Relaxed point defects in AlLiN4Be4 (C2/m)

Each is one defect in a periodic cell, named by the atoms that it adds and removes. Nearby atoms may have rearranged, and its site needn't be the most stable one. Unless it was free, the lattice is the bulk crystal's, which may come from another functional.

One N vacancy (Al12Be48Li12N47, charge +3), loosely relaxed in r2SCAN:
119
Lattice="4.5711 0 -8.7926 2.2856 8.6696 -4.3963 6.3807 0 8.723" pbc="T T T"
Be 6.891 5.771 -9.545
Be 6.865 8.669 -9.136
N 6.072 4.331 -8.915
N 6.093 7.232 -8.92
N 8.49 8.667 -8.731
Be 7.724 4.321 -8.042
Be 7.758 7.141 -8.013
Be 5.909 1.676 -7.315
Be 5.757 4.341 -7.222
Be 5.749 7.222 -7.202
N 10.462 7.217 -6.851
N 4.981 2.864 -6.809
N 4.982 5.779 -6.813
Li 8.915 5.749 -6.606
Li 8.896 8.667 -6.616
N 7.328 4.33 -6.399
N 7.341 7.217 -6.405
Be 6.571 5.781 -5.998
Be 6.589 8.668 -6.012
Be 6.574 2.922 -5.949
Be 4.611 5.743 -5.172
Be 10.08 7.234 -5.207
Be 4.631 8.669 -5.174
Be 4.605 2.895 -5.15
N 9.255 2.888 -4.568
N 9.282 5.786 -4.56
N 3.808 1.438 -4.526
N 3.788 4.338 -4.519
N 3.739 7.283 -4.504
Al 7.802 1.502 -4.383
Al 7.77 4.359 -4.423
Al 7.793 7.224 -4.444
N 6.259 2.902 -4.289
N 6.232 5.794 -4.302
N 11.774 7.244 -4.344
N 6.258 8.667 -4.315
Be 10.894 5.766 -3.705
Be 5.505 7.254 -3.691
Be 5.473 1.527 -3.617
Be 5.441 4.347 -3.645
Be 8.943 2.915 -2.855
Be 8.945 5.789 -2.859
Be 3.623 6.993 -2.916
Be 8.966 8.668 -2.876
Be 3.465 1.443 -2.806
Be 3.471 4.325 -2.827
N 8.177 1.451 -2.456
N 8.18 4.348 -2.458
N 8.185 7.233 -2.465
N 2.703 0 -2.419
N 2.697 2.889 -2.419
N 2.696 5.804 -2.413
Li 12.071 4.327 -2.274
Li 6.703 8.668 -2.259
Li 6.63 2.918 -2.21
Li 6.638 5.752 -2.244
Li 12.001 7.119 -2.234
N 10.517 2.895 -2.062
N 10.529 5.782 -2.051
N 10.564 8.668 -2.051
N 5.057 1.449 -2.01
N 5.043 4.336 -2.002
N 4.988 7.241 -2.042
Be 9.745 1.463 -1.695
Be 9.758 4.347 -1.658
Be 9.763 7.226 -1.652
Be 4.287 2.887 -1.604
Be 4.289 5.745 -1.553
Be 4.496 8.668 -1.487
Be 7.795 1.432 -0.811
Be 2.327 2.921 -0.776
Be 7.801 4.336 -0.812
Be 7.799 7.217 -0.824
N 7.002 0 -0.17
N 6.997 2.882 -0.164
N 6.969 5.781 -0.172
N 1.454 1.388 -0.111
Al 10.902 2.902 -0.099
Al 10.924 5.767 -0.067
Al 10.889 8.667 -0.068
Al 5.507 1.443 -0.048
Al 5.485 4.309 -0.026
N 9.435 4.333 0.047
Al 5.516 7.166 0.014
N 9.429 7.225 0.041
N 9.49 1.423 0.052
N 3.946 2.873 0.093
N 3.971 5.763 0.106
Be 8.664 0 0.699
Be 3.221 1.416 0.705
Be 8.609 2.904 0.691
Be 8.613 5.78 0.69
Be 6.66 2.879 1.537
Be 6.657 5.753 1.541
Be 6.641 8.668 1.519
N 5.9 1.435 1.93
N 5.894 4.32 1.938
Li 9.787 4.341 2.123
Li 9.807 7.205 2.087
Li 9.717 1.55 2.16
Li 4.354 2.917 2.152
N 8.243 2.885 2.345
N 8.232 5.772 2.333
N 8.216 8.668 2.267
N 2.7 1.425 2.351
Be 7.477 1.442 2.744
Be 7.472 4.321 2.739
Be 7.459 7.204 2.702
Be 5.515 1.449 3.572
Be 5.515 4.329 3.585
N 4.653 0.001 4.207
Al 8.638 2.903 4.329
Al 8.614 5.764 4.297
N 7.144 1.441 4.438
N 7.148 4.332 4.444
Be 6.317 0 5.052
Be 6.327 2.889 5.086
Li 7.522 1.463 6.483
Al 6.355 0 8.451

One N vacancy (Al12Be48Li12N47, charge -1), loosely relaxed in r2SCAN:
119
Lattice="4.5711 0 -8.7926 2.2856 8.6696 -4.3963 6.3807 0 8.723" pbc="T T T"
Be 8.913 8.665 -10.279
Be 6.902 5.819 -9.561
Be 7.071 8.664 -9.473
N 6.081 4.331 -8.921
N 6.11 7.24 -8.924
Al 4.59 2.825 -8.783
Al 4.573 5.758 -8.792
Al 4.624 8.668 -8.814
N 8.611 8.668 -8.578
Be 7.714 4.336 -8.066
Be 7.763 7.215 -8.016
Be 5.578 1.17 -7.168
Be 5.753 4.286 -7.22
Be 5.768 7.215 -7.22
N 10.471 7.215 -6.864
N 4.978 2.79 -6.814
N 5.001 5.752 -6.828
Li 8.905 5.757 -6.624
Li 3.443 7.221 -6.604
Li 8.923 8.668 -6.597
N 7.32 4.3 -6.42
N 7.331 7.209 -6.397
Be 6.564 2.809 -6.041
Be 6.571 5.754 -6.014
Be 4.62 2.847 -5.163
Be 4.627 5.777 -5.165
Be 10.071 7.198 -5.206
Be 4.613 8.664 -5.175
N 9.282 2.887 -4.557
N 9.237 5.753 -4.564
N 3.84 7.221 -4.554
N 3.825 1.428 -4.526
N 3.794 4.337 -4.523
Al 7.79 1.445 -4.421
Al 2.286 2.918 -4.395
Al 7.739 4.325 -4.443
Al 2.311 5.853 -4.383
Al 7.733 7.223 -4.424
N 11.636 7.163 -4.4
N 6.25 2.879 -4.304
N 6.247 5.763 -4.307
N 6.254 8.667 -4.305
Be 5.428 4.334 -3.669
Be 10.899 5.758 -3.722
Be 10.96 8.666 -3.716
Be 5.47 1.453 -3.623
Be 5.373 7.227 -3.631
Be 8.949 2.9 -2.865
Be 8.941 5.771 -2.862
Be 3.481 1.453 -2.822
Be 3.468 4.385 -2.823
Be 3.262 7.523 -2.759
N 8.185 1.454 -2.467
N 8.179 4.332 -2.451
N 8.2 7.225 -2.454
N 2.723 -0.001 -2.435
N 2.712 2.916 -2.429
N 2.69 5.884 -2.418
Li 12.083 4.341 -2.264
Li 12.029 7.211 -2.295
Li 1.156 1.448 -2.205
Li 6.618 2.908 -2.229
Li 6.609 5.795 -2.236
Li 6.614 8.667 -2.235
N 10.534 2.89 -2.055
N 10.526 5.773 -2.055
N 10.548 8.669 -2.061
N 5.045 1.459 -2.001
N 5.032 4.367 -2.024
N 5.122 7.245 -1.969
Be 9.737 1.467 -1.662
Be 4.286 0 -1.607
Be 4.283 2.914 -1.615
Be 9.767 4.328 -1.637
Be 4.278 5.865 -1.648
Be 9.769 7.223 -1.65
Be 7.788 1.464 -0.808
Be 2.336 2.889 -0.768
Be 7.791 4.345 -0.805
Be 7.807 7.227 -0.812
N 6.966 0 -0.168
N 6.954 2.917 -0.166
N 6.998 5.781 -0.158
N 1.551 1.445 -0.15
Al 5.449 1.445 -0.028
N 9.355 1.5 -0.002
Al 5.453 4.345 -0.047
Al 5.508 7.222 -0.024
N 3.962 2.901 0.091
N 9.442 4.341 0.054
N 3.965 5.786 0.093
N 9.46 7.22 0.051
Be 8.614 2.91 0.674
Be 8.631 5.781 0.698
Be 3.096 1.439 0.761
Be 6.676 0 1.521
Be 6.657 2.897 1.536
Be 6.665 5.767 1.534
N 5.914 1.445 1.942
N 5.894 4.337 1.946
Li 9.752 1.452 2.101
Li 9.797 4.327 2.135
Li 4.327 2.873 2.161
N 8.243 2.894 2.341
N 8.249 5.778 2.344
N 2.827 1.422 2.424
Be 7.485 1.446 2.747
Be 7.45 7.203 2.734
Be 7.483 4.341 2.761
Be 5.522 1.439 3.586
Be 5.503 4.32 3.59
N 4.738 0.001 4.245
Al 8.619 8.668 4.249
N 7.176 1.447 4.447
N 7.153 4.327 4.451
Be 6.358 0.001 5.088
Be 6.347 2.89 5.092
Be 4.382 0 5.933
N 5.944 0 6.739

One N vacancy (Al12Be48Li12N47, charge +2, atomic moments summing to 0.4 μB), loosely relaxed in r2SCAN:
119
Lattice="4.5711 0 -8.7926 2.2856 8.6696 -4.3963 6.3807 0 8.723" pbc="T T T"
Be 6.895 5.773 -9.553
Be 6.894 8.668 -9.278
N 6.073 4.332 -8.917
N 6.098 7.23 -8.924
Be 7.722 4.324 -8.049
Be 7.748 7.168 -8.025
Be 5.839 1.555 -7.267
Be 5.755 4.335 -7.221
Be 5.755 7.224 -7.209
N 10.466 7.22 -6.851
N 4.985 2.862 -6.813
N 4.988 5.779 -6.818
Li 8.912 5.758 -6.615
Li 8.901 8.668 -6.619
N 7.329 4.328 -6.404
N 7.341 7.218 -6.407
Be 6.572 2.905 -5.977
Be 6.572 5.778 -6.002
Be 6.586 8.668 -6.012
Be 4.609 2.892 -5.156
Be 4.61 5.756 -5.171
Be 10.079 7.23 -5.206
Be 4.627 8.668 -5.174
N 9.26 2.889 -4.566
N 9.28 5.782 -4.559
N 9.28 8.668 -4.564
N 3.812 1.437 -4.527
N 3.788 4.338 -4.521
N 3.763 7.263 -4.511
Al 7.792 1.481 -4.4
Al 7.765 4.346 -4.429
Al 7.778 7.221 -4.439
N 6.223 -0.001 -4.318
N 6.255 2.895 -4.298
N 6.234 5.788 -4.304
N 11.761 7.239 -4.343
Be 5.437 4.343 -3.652
Be 10.903 5.771 -3.705
Be 5.473 7.243 -3.682
Be 5.462 1.5 -3.627
Be 8.944 2.904 -2.858
Be 8.947 5.786 -2.859
Be 3.552 7.114 -2.869
Be 3.469 1.443 -2.813
Be 3.471 4.332 -2.825
N 8.18 1.448 -2.453
N 8.182 4.343 -2.46
N 8.185 7.231 -2.463
N 2.707 0 -2.42
N 2.701 2.889 -2.42
N 2.699 5.805 -2.418
Li 12.078 4.329 -2.272
Li 6.626 2.909 -2.218
Li 6.632 5.762 -2.243
Li 12.032 7.15 -2.243
Li 6.664 8.669 -2.248
N 10.522 2.893 -2.06
N 10.533 5.78 -2.052
N 5.054 1.448 -2.009
N 5.044 4.339 -2.008
N 5.005 7.241 -2.031
N 10.555 8.668 -2.047
Be 9.752 1.458 -1.678
Be 9.761 4.341 -1.654
Be 9.764 7.224 -1.652
Be 4.287 2.89 -1.607
Be 4.286 5.763 -1.581
Be 4.402 8.667 -1.527
Be 7.792 1.435 -0.808
Be 2.324 2.909 -0.774
Be 7.801 4.336 -0.813
Be 7.801 7.22 -0.819
N 6.994 2.888 -0.164
N 6.974 5.781 -0.169
N 6.958 8.668 -0.179
N 1.477 1.405 -0.115
Al 10.921 2.891 -0.088
Al 10.93 5.768 -0.069
Al 10.92 8.668 -0.068
Al 5.495 1.447 -0.042
Al 5.479 4.32 -0.032
Al 5.503 7.187 -0.005
N 9.437 7.228 0.044
N 3.968 0 0.084
N 9.476 1.428 0.053
N 3.949 2.877 0.092
N 9.438 4.332 0.05
N 3.969 5.769 0.099
Be 8.656 0 0.701
Be 3.187 1.426 0.716
Be 8.617 2.899 0.692
Be 8.621 5.782 0.691
Be 6.675 -0.001 1.525
Be 6.661 2.881 1.536
Be 6.658 5.763 1.539
N 5.898 1.438 1.935
N 5.897 4.325 1.936
Li 9.793 4.339 2.125
Li 9.81 7.21 2.097
Li 9.747 1.518 2.152
Li 4.347 2.906 2.154
N 8.246 2.887 2.345
N 8.237 5.774 2.335
N 8.228 8.668 2.297
N 2.717 1.425 2.366
Be 7.479 1.444 2.744
Be 7.476 4.327 2.742
Be 7.466 7.209 2.719
Be 5.515 1.446 3.579
Be 5.516 4.331 3.584
Al 8.657 8.668 4.128
Al 8.646 2.9 4.328
Al 8.632 5.777 4.308
N 7.152 1.439 4.44
N 7.152 4.332 4.446
Be 6.327 0 5.069
Be 6.334 2.887 5.088
Be 4.366 -0.001 5.923
Li 7.524 1.457 6.493
